Relaxed surfaces of Sc6TeO12 (R-3)

Miller indices refer to the conventional cell with roughly a = 9.2 Å, c = 8.7 Å. A slab's termination, or an adsorbate's site, needn't be the most stable one. Unless it was free, the lattice is the bulk crystal's, which may come from another functional.

A (0001) slab (48 O, 24 Sc and 4 Te atoms), relaxed in r2SCAN:
76
Lattice="9.2531 0 0 4.6265 8.0134 0 0 0 25.6957" pbc="T T F"
O 1.681 0.364 7.562
O 8.097 1.273 7.562
O 4.102 6.376 7.562
O 10.368 3.867 7.94
O 7.418 5.114 7.94
O 9.973 7.046 7.94
Sc 8.433 3.356 8.329
Sc 11.383 5.625 8.329
Sc 7.943 7.046 8.329
Te 0 0 8.423
Sc 6.033 0.852 8.745
Sc 2.347 2.362 8.745
Sc 5.499 4.799 8.745
O 3.883 0.994 8.972
O 6.451 2.866 8.972
O 3.546 4.153 8.972
O 9.771 1.546 9.544
O 5.706 6.792 9.544
O 12.282 7.689 9.544
O 8.604 3.843 10.397
O 10.875 5.53 10.397
O 8.279 6.653 10.397
O 5.76 1.071 10.82
O 2.674 2.49 10.82
O 5.445 4.453 10.82
Sc 3.768 0.725 11.118
Sc 6.741 2.901 11.118
Sc 3.371 4.387 11.118
Te 9.253 5.342 11.433
Sc 10.051 2.002 11.632
Sc 5.961 6.322 11.632
Sc 11.747 7.703 11.632
O 1.897 0.234 11.932
O 8.102 1.526 11.932
O 3.881 6.254 11.932
O 10.208 4.048 12.468
O 7.655 5.163 12.468
O 9.897 6.816 12.468
O 3.983 1.197 13.228
O 6.225 2.851 13.228
O 3.672 3.965 13.228
O 9.999 1.76 13.764
O 5.778 6.488 13.764
O 11.983 7.779 13.764
Sc 2.133 0.31 14.064
Sc 7.918 1.692 14.064
Sc 3.829 6.012 14.064
Te 4.627 2.671 14.262
Sc 10.509 3.626 14.577
Sc 7.139 5.113 14.577
Sc 10.111 7.288 14.577
O 8.434 3.561 14.875
O 11.205 5.524 14.875
O 8.12 6.942 14.875
O 5.6 1.36 15.299
O 3.004 2.484 15.299
O 5.275 4.17 15.299
O 1.598 0.324 16.152
O 8.173 1.222 16.152
O 4.108 6.467 16.152
O 10.334 3.86 16.724
O 7.429 5.147 16.724
O 9.996 7.019 16.724
Sc 8.381 3.214 16.95
Sc 11.532 5.651 16.95
Sc 7.846 7.162 16.95
Te 0 0 17.273
Sc 5.937 0.968 17.367
Sc 2.496 2.388 17.367
Sc 5.447 4.657 17.367
O 3.906 0.968 17.756
O 6.462 2.899 17.756
O 3.512 4.147 17.756
O 9.778 1.638 18.134
O 5.782 6.74 18.134
O 12.199 7.649 18.134
